Relaxed surfaces of BeRu3 (P63/mmc)

Miller indices refer to the conventional cell with roughly a = 5.2 Å, c = 4.1 Å. A slab's termination, or an adsorbate's site, needn't be the most stable one. Unless it was free, the lattice is the bulk crystal's, which may come from another functional.

A (0001) slab (6 Be and 18 Ru atoms), relaxed in RPBE:
24
Lattice="5.3216 0 0 -2.6608 4.6086 0 0 0 24.9618" pbc="T T F"
Be 2.661 1.536 7.244
Ru 0 1.555 7.268
Ru -1.314 3.831 7.268
Ru 1.314 3.831 7.268
Be 0 3.072 9.246
Ru 1.38 0.797 9.317
Ru 3.942 0.797 9.317
Ru 2.661 3.015 9.317
Be 2.661 1.536 11.421
Ru 0 1.603 11.423
Ru -1.272 3.807 11.423
Ru 1.272 3.807 11.423
Ru 1.389 0.802 13.539
Ru 3.933 0.802 13.539
Ru 2.661 3.005 13.539
Be 0 3.072 13.541
Ru 0 1.593 15.645
Ru -1.281 3.812 15.645
Ru 1.281 3.812 15.645
Be 2.661 1.536 15.716
Ru 1.347 0.778 17.693
Ru 3.975 0.778 17.693
Be 0 3.072 17.718
Ru 2.661 3.053 17.693

A (0001) slab with CO added as an adsorbate (18 Be, 1 C, 1 O and 54 Ru atoms), relaxed in RPBE with the first 36 atoms held:
74
Lattice="0 9.2172 0 -7.9823 4.6086 0 0 0 24.9618" pbc="T T F"
Be -2.661 1.536 5.994
Ru 0 1.555 6.018
Ru -6.635 3.831 6.018
Ru -4.008 3.831 6.018
Ru -1.314 3.831 6.018
Be -5.322 6.145 5.994
Be 0 6.145 5.994
Ru -2.661 6.164 6.018
Ru -6.668 8.44 6.018
Ru -3.975 8.44 6.018
Ru -1.347 8.44 6.018
Ru -5.322 10.772 6.018
Be -5.322 3.072 7.996
Be 0 3.072 7.996
Be -2.661 7.681 7.996
Ru -1.38 0.797 8.067
Ru -2.661 3.015 8.067
Ru -6.602 5.405 8.067
Ru -4.041 5.405 8.067
Ru -1.281 5.405 8.067
Ru -5.322 7.624 8.067
Ru 0 7.624 8.067
Ru -6.702 10.014 8.067
Ru -3.942 10.014 8.067
Be -2.661 1.536 10.171
Ru 0 1.603 10.173
Ru -6.594 3.807 10.173
Ru -4.049 3.807 10.173
Ru -1.272 3.807 10.173
Be -5.322 6.145 10.171
Be 0 6.145 10.171
Ru -2.661 6.212 10.173
Ru -6.71 8.416 10.173
Ru -3.933 8.416 10.173
Ru -1.389 8.416 10.173
Ru -5.322 10.821 10.173
Ru -1.383 0.813 12.281
Ru -2.648 3.004 12.281
Ru -6.586 5.4 12.281
Ru -4.056 5.4 12.281
Ru -1.277 5.422 12.281
Ru -5.322 7.615 12.308
Ru -0.013 7.613 12.281
Be -7.968 7.689 12.288
Be -2.675 7.689 12.288
Ru -6.709 10.019 12.308
Ru -3.933 10.018 12.308
Be -5.321 12.273 12.288
Be -2.625 1.557 14.443
Ru -4.033 3.792 14.379
Ru -1.266 3.829 14.379
Be -5.321 6.104 14.443
Ru -7.961 6.206 14.379
Ru -2.682 6.206 14.379
Be -0.035 6.165 14.443
Ru -6.697 8.423 14.416
Ru -3.945 8.423 14.417
Ru -1.394 8.437 14.379
Ru -5.321 10.806 14.417
Ru -6.609 13.009 14.379
Ru -1.327 0.804 16.425
Be -5.321 3.083 16.447
Ru -2.628 3.057 16.425
Be -0.008 3.068 16.447
Ru -6.622 5.357 16.425
Ru -4.021 5.357 16.425
Ru -1.332 5.413 16.425
Be -2.651 7.676 16.447
Ru -0.032 7.665 16.425
Ru -5.321 7.627 16.489
Ru -6.699 10.013 16.489
Ru -3.943 10.013 16.49
C -5.32 9.218 17.885
O -5.319 9.218 19.089

A (0001) slab with CO added as an adsorbate (18 Be, 1 C, 1 O and 54 Ru atoms), relaxed in RPBE with the first 36 atoms held:
74
Lattice="0 9.2172 0 -7.9823 4.6086 0 0 0 24.9618" pbc="T T F"
Be -2.661 1.536 5.994
Ru 0 1.555 6.018
Ru -6.635 3.831 6.018
Ru -4.008 3.831 6.018
Ru -1.314 3.831 6.018
Be -5.322 6.145 5.994
Be 0 6.145 5.994
Ru -2.661 6.164 6.018
Ru -6.668 8.44 6.018
Ru -3.975 8.44 6.018
Ru -1.347 8.44 6.018
Ru -5.322 10.772 6.018
Be -5.322 3.072 7.996
Be 0 3.072 7.996
Be -2.661 7.681 7.996
Ru -1.38 0.797 8.067
Ru -2.661 3.015 8.067
Ru -6.602 5.405 8.067
Ru -4.041 5.405 8.067
Ru -1.281 5.405 8.067
Ru -5.322 7.624 8.067
Ru 0 7.624 8.067
Ru -6.702 10.014 8.067
Ru -3.942 10.014 8.067
Be -2.661 1.536 10.171
Ru 0 1.603 10.173
Ru -6.594 3.807 10.173
Ru -4.049 3.807 10.173
Ru -1.272 3.807 10.173
Be -5.322 6.145 10.171
Be 0 6.145 10.171
Ru -2.661 6.212 10.173
Ru -6.71 8.416 10.173
Ru -3.933 8.416 10.173
Ru -1.389 8.416 10.173
Ru -5.322 10.821 10.173
Ru -1.386 0.815 12.28
Ru -2.649 3.01 12.298
Ru -6.592 5.397 12.298
Ru -4.06 5.401 12.28
Ru -1.276 5.419 12.282
Ru -5.34 7.614 12.296
Ru -0.009 7.613 12.282
Be -7.978 7.685 12.294
Be -2.667 7.684 12.275
Ru -6.713 10.02 12.274
Ru -3.942 10.034 12.296
Be -5.323 12.284 12.294
Ru -0.009 1.598 14.397
Ru -4.049 3.817 14.397
Ru -1.264 3.826 14.399
Ru -2.664 6.197 14.382
Ru -6.68 8.423 14.393
Ru -3.924 8.41 14.36
Ru -1.378 8.426 14.381
Ru -5.314 10.79 14.393
Ru -6.606 13.007 14.399
Be -2.653 1.543 14.457
Be -5.324 6.134 14.457
Be -7.968 10.745 14.465
Ru -1.354 0.8 16.437
Ru -2.646 3.06 16.434
Ru -6.635 5.371 16.434
Ru -4.031 5.381 16.437
Ru -1.364 5.423 16.436
Ru -5.301 7.654 16.408
Ru -0.057 7.686 16.435
Ru -3.959 9.981 16.407
Be -7.967 7.71 16.464
Be -2.67 7.686 16.452
Be -5.339 12.262 16.464
Ru -6.695 10.01 16.668
C -6.693 10.01 18.548
O -6.661 9.993 19.713

A (0001) slab (18 Be and 54 Ru atoms), relaxed in RPBE with the first 36 atoms held:
72
Lattice="0 9.2172 0 -7.9823 4.6086 0 0 0 24.9618" pbc="T T F"
Be -2.661 1.536 5.994
Ru 0 1.555 6.018
Ru -6.635 3.831 6.018
Ru -4.008 3.831 6.018
Ru -1.314 3.831 6.018
Be -5.322 6.145 5.994
Be 0 6.145 5.994
Ru -2.661 6.164 6.018
Ru -6.668 8.44 6.018
Ru -3.975 8.44 6.018
Ru -1.347 8.44 6.018
Ru -5.322 10.772 6.018
Be -5.322 3.072 7.996
Be 0 3.072 7.996
Be -2.661 7.681 7.996
Ru -1.38 0.797 8.067
Ru -2.661 3.015 8.067
Ru -6.602 5.405 8.067
Ru -4.041 5.405 8.067
Ru -1.281 5.405 8.067
Ru -5.322 7.624 8.067
Ru 0 7.624 8.067
Ru -6.702 10.014 8.067
Ru -3.942 10.014 8.067
Be -2.661 1.536 10.171
Ru 0 1.603 10.173
Ru -6.594 3.807 10.173
Ru -4.049 3.807 10.173
Ru -1.272 3.807 10.173
Be -5.322 6.145 10.171
Be 0 6.145 10.171
Ru -2.661 6.212 10.173
Ru -6.71 8.416 10.173
Ru -3.933 8.416 10.173
Ru -1.389 8.416 10.173
Ru -5.322 10.821 10.173
Ru -1.388 0.803 12.286
Ru -2.66 3.005 12.285
Be -5.321 3.072 12.286
Be 0.001 3.073 12.286
Ru -6.593 5.409 12.286
Ru -4.05 5.41 12.286
Ru -1.272 5.411 12.286
Ru -5.322 7.614 12.287
Ru -0.001 7.614 12.286
Be -2.661 7.681 12.286
Ru -6.709 10.019 12.287
Ru -3.933 10.019 12.287
Ru 0.001 1.594 14.391
Ru -6.602 3.812 14.391
Ru -4.04 3.812 14.391
Ru -1.28 3.812 14.391
Ru -2.661 6.202 14.391
Ru -6.702 8.42 14.393
Ru -3.941 8.42 14.394
Ru -1.38 8.421 14.391
Ru -5.321 10.812 14.394
Be -2.661 1.536 14.46
Be -5.321 6.146 14.46
Be -7.981 10.753 14.46
Ru -1.347 0.778 16.437
Ru -2.66 3.053 16.437
Ru -6.634 5.387 16.437
Ru -4.008 5.387 16.437
Ru -1.313 5.387 16.437
Ru -5.321 7.662 16.438
Ru 0 7.661 16.437
Ru -6.668 9.995 16.438
Ru -3.974 9.995 16.439
Be -5.321 3.074 16.463
Be 0 3.072 16.463
Be -2.659 7.681 16.463
